Relaxed structures from a DFT study of these cases:
- an O vacancy with added N near the interface of amorphous HfO2 on amorphous In3GaZn2O8
- an O vacancy near the interface of amorphous HfO2 on amorphous In3GaZn2O8

They can include metastable forms and reference structures, such as a clean host or a free molecule. Learned potentials proposed many of the starting structures, and made any amorphous part.

A periodic cell (Ga10Hf40In30NO159Zn20, charge +3), relaxed in r2SCAN:
260
Lattice="11 0 0 0 11 0 0 0 26.6804" pbc="T T T"
O 4.307 5.794 0.329
In 1.709 9.315 0.297
O 5.089 0.02 0.513
O 3.463 8.309 0.728
Ga 0.824 4.123 0.759
O 10.488 5.426 0.891
In 9.621 1.859 0.983
Zn 5.077 1.901 1.082
O 0.392 7.822 1.134
O 6.974 5.329 1.433
Zn 6.895 7.432 1.442
O 7.417 9.681 1.489
O 8.845 7.367 1.594
In 9.615 9.409 1.827
O 0.559 2.65 1.912
O 0.698 10.243 1.939
O 1.922 5.067 2.019
In 4.844 9.534 1.99
In 1.857 0.993 2.066
In 3.654 6.52 2.136
Zn 7.226 0.419 2.334
In 8.864 5.274 2.321
O 3.562 2.197 2.395
Ga 0.725 6.49 2.413
O 9.234 0.422 2.504
Zn 5.943 4.116 2.483
O 6.392 2.26 2.559
O 9.11 3.208 2.748
O 5.373 7.629 2.772
O 3.132 10.446 2.966
Zn 3.019 3.811 3.326
O 2.114 7.363 3.297
O 4.593 5.022 3.468
O 5.798 10.703 3.561
O 10.508 5.892 3.66
In 1.558 9.268 3.748
Zn 4.31 0.927 3.784
O 10.279 9.083 3.918
Zn 7.769 2.402 3.994
In 10.972 3.435 3.959
O 0.71 1.296 4.228
O 7.883 5.587 4.232
In 9.977 0.135 4.538
In 5.779 6.546 4.661
In 9.248 7.352 4.678
O 1.854 3.849 4.857
O 7.289 8.054 4.88
O 8.03 0.649 4.978
In 6.666 9.91 5.324
O 3.546 1.421 5.432
O 9.762 3.583 5.621
O 7.043 3.025 5.701
O 3.859 6.837 5.718
Ga 8.054 4.598 5.839
O 1.877 9.169 5.802
In 1.576 1.38 6.182
In 2.63 5.2 6.259
O 6.289 5.433 6.347
O 4.744 9.699 6.287
O 10.768 0.058 6.51
Ga 3.413 8.414 6.52
O 9.887 7.915 6.571
Ga 4.264 0.416 6.8
Zn 5.474 3.508 6.843
Zn 0.315 9.151 6.941
In 7.625 1.366 7.008
O 7.47 10.283 7.226
O 5.566 1.506 7.444
O 8.796 5.264 7.427
O 0.948 5.478 7.403
O 3.815 4.13 7.537
In 10.517 3.916 7.648
O 2.739 0.403 7.808
Ga 9.096 7.008 7.917
O 0.879 2.285 7.971
O 9.104 2.257 8.105
Zn 6.408 5.942 8.162
O 3.006 8.105 8.334
In 10.393 0.545 8.537
O 7.5 7.46 8.744
O 6.376 3.993 8.793
O 0.555 9.687 8.857
Zn 1.204 6.389 9.044
In 7.045 9.542 9.089
O 10.294 6.945 9.317
In 2.66 9.974 9.338
Zn 5.415 1.138 9.436
Zn 2.149 2.009 9.441
In 4.394 4.317 9.586
O 4.91 10.211 9.576
O 7.302 1.11 9.659
O 9.097 9.908 9.719
In 8.027 3.266 9.786
O 10.044 4.183 9.822
O 5.3 6.291 9.845
O 4.052 2.33 9.972
O 2.646 5.449 10.115
Ga 10.556 8.696 10.223
In 3.571 7.329 10.261
O 10.488 1.12 10.513
O 1.304 7.699 10.652
O 2.388 0.39 10.8
Ga 9.748 5.804 10.86
In 6.963 6.908 11.085
O 6.619 8.944 11.132
In 8.567 0.462 11.162
O 1.706 2.889 11.233
O 7.972 5.083 11.253
O 9.098 7.516 11.418
Ga 5.083 9.895 11.541
In 10.648 2.955 11.599
O 3.511 8.864 11.632
Zn 0.797 0.289 11.838
O 8.52 2.552 11.809
In 3.709 1.848 12.033
O 10.938 9.536 12.004
O 5.525 0.652 12.086
O 4.124 4.029 12.129
In 2.107 4.755 12.062
O 10.913 5.132 12.19
In 1.513 8.185 12.704
O 5.812 6.459 12.854
Zn 8.056 4.022 12.978
O 8.191 10.622 12.98
In 9.276 8.725 13.097
O 10.903 1.434 13.17
Ga 4.967 4.963 13.41
O 2.41 6.364 13.451
O 5.226 9.704 13.635
O 2.756 0.936 13.67
O 1.332 3.829 13.948
O 10.799 7.415 13.872
Hf 6.526 0.226 14.002
O 6.261 3.581 14.009
N 5.548 2.271 14.133
Zn 5.954 7.921 14.073
Zn 3.433 10.211 14.312
O 9.222 4.587 14.385
Hf 0.11 5.509 14.357
O 7.827 8.192 14.412
Zn 9.814 0.775 14.704
Hf 1.268 1.973 14.682
O 2.226 8.694 14.681
O 4.401 5.249 15.173
O 8.094 0.518 15.362
Hf 3.083 6.936 15.415
O 0.473 10.951 15.408
O 4.951 2.352 15.474
Zn 8.524 6.902 15.548
O 10.519 2.509 15.697
O 4.863 7.946 15.715
O 1.544 5.723 15.988
O 5.808 10.856 16.073
Hf 5.86 4.127 16.202
O 7.124 5.608 16.194
O 10.065 5.963 16.233
O 2.49 2.335 16.318
O 3.089 10.58 16.259
O 7.479 2.884 16.401
Hf 9.258 3.918 16.411
Hf 1.281 9.706 16.681
Hf 4.205 1.014 16.92
O 7.586 7.918 17.149
Hf 5.764 9.002 17.154
Hf 7.76 0.987 17.275
O 2.414 7.818 17.308
O 10.719 8.315 17.387
O 10.985 4.169 17.704
Hf 0.608 6.451 17.692
O 9.442 10.738 17.672
Hf 1.819 3.368 17.888
O 5.595 4.494 18.178
O 8.499 4.747 18.208
Hf 7.066 6.176 18.239
O 5.91 1.4 18.267
O 9.204 2.135 18.259
Hf 9.001 8.884 18.384
O 4.445 10.045 18.439
O 1.287 10.719 18.447
O 5.295 7.466 18.456
O 7.167 10.098 18.476
O 3.447 2.136 18.621
O 2.133 5.171 18.757
O 0.919 2.13 19.14
Hf 10.449 0.621 19.242
Hf 3.555 8.217 19.417
Hf 9.895 3.751 19.493
O 10.623 5.976 19.526
O 8.248 7.248 19.521
Hf 5.237 2.977 19.577
O 1.481 7.786 19.782
O 9.986 9.555 20.014
Hf 5.884 10.71 20.029
Hf 2.481 0.785 20.059
O 6.896 2.737 20.499
O 4.556 1.151 20.676
O 9.805 1.994 20.714
O 8.601 4.651 20.724
Hf 1.477 5.826 20.664
O 3.622 6.632 20.653
O 2.712 9.82 20.718
O 5.043 9.095 20.87
O 0.646 0.262 20.996
O 0.398 4.055 21.031
O 4.355 3.849 21.141
Hf 9.261 6.456 21.178
Hf 0.696 9.156 21.223
O 7.318 10.746 21.348
O 2.309 2.03 21.678
O 0.079 7.061 21.908
Hf 0.3 2.206 22.107
Hf 7.495 3.666 22.141
O 8.029 7.722 22.127
Hf 4.339 5.631 22.32
O 6.363 5.361 22.366
O 2.21 5.704 22.539
Hf 3.886 9.234 22.623
Hf 4.139 2.238 22.695
Hf 8.201 9.644 22.681
O 1.96 8.646 22.82
O 10.215 9.486 22.796
O 4.199 0.131 23.099
O 8.785 5.395 23.092
O 6.184 2.453 23.243
O 8.922 2.684 23.296
O 4.801 7.484 23.273
O 4 4.114 23.635
O 0.601 0.738 23.732
O 0.454 3.315 23.819
Hf 7.222 6.71 23.841
Hf 1.315 6.952 23.852
O 8.623 0.013 24.251
O 7.251 8.765 24.264
O 3.213 1.903 24.566
Hf 9.743 4.25 24.571
Hf 7.521 1.765 24.711
Hf 10.5 10.308 24.718
O 3.739 9.278 24.849
O 6.125 0.271 24.923
O 10.896 5.978 24.896
O 5.712 5.853 24.985
O 2.798 6.368 25.016
O 0.583 8.563 25.248
Hf 4.122 0.187 25.29
Hf 1.173 1.937 25.297
O 8.02 3.596 25.472
O 8.365 6.37 25.5
Hf 3.85 4.359 25.622
Hf 4.454 7.453 25.633
Hf 7.259 9.957 26.11
O 10.851 0.601 26.224
O 10.581 3.149 26.195
O 9.272 9.209 26.223
O 5.286 3.181 26.348
O 2.15 3.57 26.286
Zn 6.737 4.756 26.303
Hf 10.004 7.173 26.372
O 2.389 0.372 26.524
O 6.05 8.317 26.549
O 7.927 1.024 26.646

A periodic cell (Ga10Hf40In30NO159Zn20, charge +3, net moment 2 μB), relaxed in r2SCAN:
260
Lattice="11 0 0 0 11 0 0 0 26.6804" pbc="T T T"
O 4.314 5.775 0.337
In 1.713 9.297 0.297
O 5.089 0.009 0.522
O 3.464 8.291 0.739
Ga 0.828 4.114 0.76
O 10.49 5.416 0.893
In 9.625 1.85 0.981
Zn 5.075 1.891 1.076
O 0.394 7.812 1.143
O 6.972 5.324 1.437
Zn 6.9 7.425 1.439
O 7.414 9.663 1.492
O 8.849 7.36 1.61
In 9.618 9.405 1.822
O 0.564 2.644 1.917
O 0.703 10.233 1.938
O 1.923 5.061 2.019
In 4.847 9.523 1.993
In 1.859 0.982 2.054
In 3.652 6.513 2.139
Zn 7.224 0.414 2.311
In 8.864 5.267 2.317
O 3.561 2.188 2.388
Ga 0.726 6.481 2.418
O 9.233 0.414 2.501
Zn 5.929 4.113 2.476
O 6.385 2.258 2.551
O 9.112 3.203 2.743
O 5.376 7.619 2.773
O 3.135 10.438 2.967
Zn 3.014 3.799 3.313
O 2.113 7.348 3.313
O 4.586 5.015 3.478
O 5.802 10.7 3.56
O 10.51 5.879 3.663
In 1.559 9.26 3.742
Zn 4.313 0.923 3.775
O 10.284 9.081 3.912
Zn 7.763 2.404 3.972
In 10.968 3.434 3.952
O 0.7 1.292 4.223
O 7.884 5.6 4.225
In 9.974 0.127 4.532
In 5.784 6.555 4.653
In 9.248 7.356 4.66
O 1.85 3.837 4.848
O 7.292 8.061 4.892
O 8.03 0.66 4.962
In 6.668 9.918 5.325
O 3.545 1.423 5.42
O 9.759 3.6 5.619
O 7.041 3.046 5.673
O 3.867 6.855 5.712
Ga 8.057 4.616 5.83
O 1.881 9.188 5.801
In 1.571 1.382 6.162
In 2.636 5.213 6.217
O 6.292 5.449 6.343
O 4.751 9.71 6.306
O 10.758 0.061 6.512
O 9.885 7.939 6.548
Ga 3.415 8.427 6.514
Ga 4.266 0.433 6.795
Zn 5.473 3.529 6.808
Zn 0.318 9.162 6.941
In 7.63 1.395 6.969
O 7.488 10.315 7.218
O 5.573 1.526 7.426
O 8.79 5.295 7.421
O 0.96 5.509 7.363
O 3.813 4.139 7.502
In 10.53 3.948 7.624
O 2.737 0.425 7.801
O 0.86 2.298 7.934
Ga 9.085 7.049 7.894
O 9.092 2.272 8.097
Zn 6.431 5.97 8.154
O 2.987 8.106 8.329
In 10.369 0.542 8.536
O 7.5 7.514 8.741
O 6.381 4.008 8.765
O 0.559 9.69 8.865
Zn 1.238 6.451 8.98
In 7.05 9.622 9.093
O 10.313 6.991 9.27
In 2.665 9.991 9.329
Zn 5.409 1.19 9.415
Zn 2.144 2.023 9.369
In 4.405 4.341 9.541
O 4.897 10.267 9.572
O 7.282 1.108 9.694
In 8.049 3.302 9.738
O 9.102 9.951 9.739
O 10.096 4.215 9.775
O 5.316 6.311 9.839
O 4.031 2.367 9.932
O 2.664 5.458 10.077
In 3.586 7.338 10.248
Ga 10.547 8.719 10.238
O 10.476 1.133 10.505
O 1.3 7.657 10.663
O 2.347 0.423 10.762
Ga 9.812 5.857 10.787
In 6.991 6.993 11.047
O 8.021 5.187 11.112
O 6.604 9.011 11.119
In 8.561 0.519 11.202
O 1.693 2.907 11.181
O 9.158 7.576 11.401
Ga 5.064 9.951 11.543
In 10.646 2.972 11.56
O 3.491 8.918 11.569
Zn 0.785 0.308 11.844
O 8.538 2.663 11.751
In 3.593 1.863 11.962
In 2.075 4.768 12.004
O 10.99 9.543 12.024
O 5.381 0.69 12.177
O 4.112 4.006 12.205
O 10.91 5.147 12.169
In 1.608 8.177 12.676
Zn 8.127 4.275 12.836
O 5.897 6.492 12.839
O 8.131 10.62 12.988
In 9.362 8.734 13.122
O 10.869 1.452 13.151
Ga 4.594 5.337 13.342
O 2.869 6.378 13.297
O 5.237 9.706 13.644
O 2.708 0.975 13.654
O 6.455 2.368 13.667
O 10.933 7.368 13.815
N 6.489 3.579 13.893
O 1.337 3.882 13.923
Hf 6.516 0.225 14.063
Zn 6.021 7.959 14.059
Zn 3.432 10.274 14.318
O 9.157 4.701 14.369
Hf 0.056 5.476 14.381
O 7.905 8.171 14.392
O 2.286 8.668 14.63
Zn 9.785 0.816 14.703
Hf 1.23 2.01 14.688
O 4.427 5.269 15.202
O 8.101 0.44 15.392
O 0.45 10.977 15.416
Zn 8.461 6.816 15.525
Hf 3.134 7.008 15.483
O 10.42 2.581 15.592
O 4.939 7.935 15.711
O 4.87 2.285 15.793
O 1.535 5.805 15.907
O 5.843 10.791 16.126
Hf 5.77 4.001 16.153
O 7.19 5.473 16.234
O 3.071 10.553 16.244
O 10.053 5.952 16.259
O 2.311 2.285 16.376
O 7.467 2.811 16.416
Hf 9.172 3.937 16.432
Hf 1.264 9.744 16.706
Hf 4.207 0.958 17.021
O 7.593 7.857 17.14
Hf 5.799 8.959 17.198
Hf 7.758 0.935 17.304
O 2.454 7.834 17.322
O 10.749 8.295 17.393
O 10.981 4.122 17.687
Hf 0.614 6.423 17.676
O 9.445 10.683 17.698
Hf 1.81 3.326 17.957
O 5.58 4.426 18.152
Hf 7.041 6.092 18.214
O 9.21 2.076 18.282
O 8.491 4.67 18.274
O 5.94 1.298 18.381
Hf 9.008 8.816 18.39
O 5.29 7.399 18.461
O 4.454 9.982 18.47
O 7.186 10.015 18.519
O 1.282 10.711 18.471
O 3.436 2.101 18.672
O 2.125 5.186 18.729
O 0.894 2.098 19.2
Hf 10.432 0.574 19.28
Hf 3.567 8.188 19.429
Hf 9.911 3.7 19.502
O 10.63 5.96 19.516
O 8.233 7.183 19.511
Hf 5.25 2.946 19.587
O 1.495 7.775 19.795
O 9.983 9.496 20.033
Hf 2.477 0.76 20.11
Hf 5.894 10.68 20.052
O 6.909 2.761 20.515
O 4.561 1.124 20.716
O 9.795 1.959 20.745
Hf 1.479 5.811 20.661
O 3.622 6.589 20.655
O 2.717 9.798 20.743
O 8.668 4.607 20.779
O 5.046 9.058 20.898
O 0.638 0.225 21.027
O 0.43 4.027 21.024
O 4.355 3.818 21.149
Hf 9.259 6.44 21.164
Hf 0.699 9.123 21.24
O 7.332 10.743 21.364
O 2.308 2.001 21.714
O 0.078 7.036 21.908
Hf 0.297 2.188 22.122
O 8.033 7.706 22.13
Hf 7.501 3.662 22.163
Hf 4.339 5.607 22.32
O 6.364 5.354 22.361
O 2.21 5.685 22.544
Hf 3.887 9.212 22.637
Hf 4.15 2.216 22.706
Hf 8.209 9.625 22.687
O 1.961 8.619 22.837
O 10.22 9.462 22.817
O 4.202 0.108 23.119
O 8.773 5.384 23.122
O 6.192 2.44 23.262
O 8.929 2.667 23.318
O 4.793 7.46 23.292
O 4.002 4.095 23.64
O 0.603 0.723 23.745
O 0.459 3.304 23.828
Hf 7.222 6.698 23.846
Hf 1.317 6.925 23.858
O 7.252 8.752 24.267
O 8.624 10.996 24.265
O 3.221 1.887 24.58
Hf 9.746 4.233 24.581
Hf 7.524 1.752 24.726
Hf 10.502 10.293 24.729
O 6.128 0.256 24.934
O 10.892 5.963 24.905
O 3.732 9.258 24.867
O 5.714 5.832 24.988
O 2.794 6.344 25.032
Hf 4.124 0.168 25.298
Hf 1.179 1.923 25.304
O 0.581 8.545 25.259
O 8.033 3.577 25.499
O 8.356 6.373 25.52
Hf 3.856 4.34 25.626
Hf 4.453 7.431 25.637
Hf 7.26 9.94 26.11
O 10.854 0.591 26.235
O 10.59 3.137 26.203
O 9.275 9.199 26.233
O 5.298 3.167 26.347
O 2.158 3.553 26.297
Zn 6.745 4.748 26.306
Hf 10.007 7.161 26.376
O 2.39 0.357 26.531
O 6.047 8.304 26.549
O 7.924 1.006 26.663

A periodic cell (Ga10Hf40In30NO159Zn20, charge +1), relaxed in r2SCAN:
260
Lattice="11 0 0 0 11 0 0 0 26.6804" pbc="T T T"
O 4.325 5.774 0.322
In 1.721 9.296 0.288
O 5.087 0.016 0.523
O 3.471 8.291 0.731
Ga 0.837 4.112 0.758
O 10.498 5.414 0.893
In 9.628 1.853 0.984
Zn 5.078 1.894 1.088
O 0.403 7.809 1.135
O 6.986 5.328 1.436
Zn 6.908 7.429 1.438
O 7.421 9.664 1.489
O 8.857 7.359 1.605
In 9.623 9.403 1.822
O 0.577 2.644 1.923
O 0.71 10.227 1.934
O 1.935 5.064 2.006
In 4.85 9.525 1.987
In 1.863 0.977 2.064
In 3.663 6.512 2.121
Zn 7.229 0.418 2.308
In 8.876 5.263 2.322
O 3.571 2.177 2.408
Ga 0.735 6.48 2.413
O 9.24 0.412 2.504
Zn 5.954 4.115 2.483
O 6.407 2.263 2.552
O 9.119 3.196 2.749
O 5.379 7.621 2.764
O 3.136 10.43 2.974
Zn 3.031 3.804 3.311
O 2.125 7.35 3.296
O 4.6 5.02 3.461
O 5.804 10.704 3.552
O 10.516 5.891 3.658
Zn 4.303 0.903 3.812
In 1.559 9.252 3.75
O 10.285 9.08 3.909
Zn 7.769 2.398 4.002
In 10.985 3.419 3.963
O 0.714 1.276 4.227
O 7.888 5.588 4.224
In 9.968 0.126 4.54
In 5.781 6.557 4.657
In 9.245 7.351 4.663
O 1.865 3.867 4.83
O 7.291 8.07 4.85
O 8.028 0.661 4.984
In 6.664 9.92 5.325
O 3.554 1.392 5.462
O 9.772 3.605 5.611
O 7.045 3.032 5.707
O 3.866 6.855 5.705
Ga 8.058 4.604 5.839
O 1.873 9.155 5.804
In 1.579 1.315 6.184
In 2.64 5.211 6.238
O 6.303 5.45 6.335
O 4.745 9.691 6.295
O 10.755 0.045 6.505
O 9.881 7.925 6.545
Ga 3.41 8.412 6.547
Ga 4.27 0.401 6.86
Zn 5.481 3.504 6.864
In 7.609 1.375 7.042
Zn 0.313 9.146 6.95
O 7.481 10.288 7.212
O 8.806 5.281 7.415
O 0.973 5.511 7.389
O 5.559 1.513 7.471
O 3.832 4.17 7.521
In 10.546 3.947 7.64
O 2.708 0.333 7.8
O 0.883 2.292 7.922
Ga 9.102 7.027 7.907
O 9.118 2.287 8.076
Zn 6.407 5.97 8.148
O 2.972 8.052 8.35
In 10.368 0.547 8.534
O 7.51 7.495 8.722
O 6.382 4.013 8.78
O 0.535 9.692 8.847
Zn 1.278 6.497 9
In 7.037 9.576 9.087
O 10.335 6.977 9.269
Zn 2.109 2.014 9.404
In 2.639 9.931 9.376
Zn 5.418 1.141 9.542
O 4.903 10.194 9.511
O 7.317 1.14 9.619
In 4.391 4.335 9.584
O 9.087 9.966 9.708
In 8.061 3.332 9.755
O 10.084 4.224 9.784
O 5.321 6.309 9.799
O 4.001 2.349 9.882
O 2.659 5.489 10.128
Ga 10.525 8.722 10.232
In 3.624 7.327 10.339
O 10.491 1.175 10.484
O 1.304 7.762 10.657
O 2.328 0.417 10.753
Ga 9.802 5.86 10.82
In 6.975 6.956 11.079
O 6.614 8.985 11.124
In 8.567 0.545 11.165
O 1.698 2.924 11.205
O 8.028 5.176 11.195
O 9.151 7.598 11.358
Ga 5.074 9.932 11.549
In 10.657 3.011 11.605
O 3.486 8.932 11.594
O 8.558 2.644 11.74
Zn 0.764 0.326 11.83
O 5.407 0.709 11.921
In 3.612 1.851 11.953
O 10.912 9.589 11.999
O 4.117 4 12.111
In 2.131 4.771 12.084
O 10.948 5.19 12.157
O 5.578 6.584 12.683
In 1.469 8.231 12.717
Zn 8.086 4.119 12.959
O 8.153 10.691 12.967
O 10.852 1.442 13.147
In 9.24 8.785 13.081
Ga 5.11 4.926 13.33
O 2.302 6.38 13.461
O 5.224 9.836 13.609
O 2.721 1.001 13.658
O 6.255 2.315 13.777
O 10.756 7.494 13.888
Hf 6.533 0.398 14.045
N 6.477 3.728 13.97
O 1.301 3.833 13.956
Zn 5.881 7.997 13.973
O 7.774 8.018 14.235
Zn 3.429 10.285 14.319
O 9.33 4.657 14.357
Hf 0.16 5.585 14.359
O 2.261 8.705 14.646
Zn 9.767 0.746 14.682
Hf 1.196 1.98 14.695
O 4.444 5.33 15.091
O 8.098 0.349 15.407
Hf 3.127 6.94 15.384
O 0.438 10.908 15.371
Zn 8.526 6.866 15.48
O 10.368 2.462 15.636
O 4.886 8.001 15.671
O 4.707 2.451 16.038
Hf 5.855 4 16.016
O 1.58 5.753 15.985
O 7.266 5.512 16.211
O 3.08 10.548 16.248
O 5.815 10.899 16.151
O 10.101 5.995 16.256
O 2.201 2.176 16.432
O 7.507 2.796 16.441
Hf 9.225 3.947 16.365
Hf 1.288 9.723 16.67
Hf 4.181 0.945 17.08
O 7.605 7.921 17.084
Hf 5.798 8.984 17.143
Hf 7.76 0.937 17.301
O 2.457 7.822 17.322
O 10.759 8.311 17.408
O 10.983 4.099 17.673
Hf 0.638 6.45 17.682
O 9.462 10.691 17.694
Hf 1.81 3.318 17.955
O 5.665 4.488 18.179
O 8.53 4.669 18.248
Hf 7.07 6.074 18.156
O 5.948 1.306 18.43
O 9.194 2.043 18.355
O 5.298 7.445 18.417
Hf 9.004 8.83 18.366
O 4.451 10.004 18.477
O 7.187 10.033 18.514
O 1.298 10.72 18.47
O 3.43 2.126 18.721
O 2.127 5.178 18.761
O 0.888 2.115 19.227
Hf 10.441 0.569 19.28
Hf 3.571 8.189 19.373
Hf 5.276 2.996 19.528
Hf 9.909 3.686 19.482
O 10.64 5.952 19.519
O 8.25 7.189 19.48
O 1.489 7.77 19.788
O 9.98 9.498 20.039
Hf 5.902 10.7 20.043
Hf 2.484 0.759 20.111
O 6.895 2.764 20.531
O 3.633 6.61 20.642
O 4.558 1.117 20.735
Hf 1.481 5.806 20.652
O 2.723 9.786 20.737
O 9.799 1.956 20.778
O 8.671 4.608 20.77
O 5.062 9.068 20.894
O 0.651 0.223 21.039
O 0.424 4.034 21.045
O 4.365 3.821 21.134
Hf 9.266 6.442 21.123
Hf 0.705 9.12 21.223
O 7.337 10.751 21.375
O 2.316 2.007 21.722
O 0.075 7.039 21.911
Hf 0.309 2.199 22.112
O 8.041 7.702 22.118
Hf 7.511 3.659 22.155
Hf 4.348 5.602 22.283
O 6.374 5.353 22.358
O 2.225 5.69 22.539
Hf 3.896 9.209 22.605
Hf 4.164 2.215 22.677
Hf 8.217 9.621 22.676
O 1.966 8.619 22.833
O 10.226 9.465 22.82
O 4.204 0.102 23.121
O 8.779 5.376 23.126
O 6.2 2.447 23.278
O 8.924 2.667 23.339
O 4.795 7.456 23.288
O 4.011 4.1 23.625
O 0.613 0.721 23.752
O 0.457 3.302 23.838
Hf 7.236 6.691 23.831
Hf 1.322 6.927 23.84
O 7.264 8.746 24.263
O 8.624 10.992 24.27
O 3.23 1.892 24.575
Hf 9.746 4.235 24.584
Hf 7.528 1.756 24.729
Hf 10.507 10.296 24.722
O 6.133 0.253 24.936
O 10.902 5.964 24.903
O 3.736 9.258 24.866
O 5.731 5.832 24.983
O 2.795 6.346 25.031
Hf 4.128 0.169 25.286
Hf 1.186 1.923 25.302
O 0.585 8.547 25.256
O 8.046 3.571 25.529
O 8.367 6.369 25.517
Hf 3.864 4.337 25.607
Hf 4.461 7.43 25.614
Hf 7.269 9.936 26.102
O 10.855 0.593 26.237
O 10.601 3.138 26.212
O 9.282 9.196 26.234
O 2.168 3.555 26.294
Zn 6.747 4.752 26.306
O 5.301 3.167 26.352
Hf 10.016 7.16 26.371
O 2.395 0.358 26.529
O 6.05 8.306 26.546
O 7.928 1.001 26.67
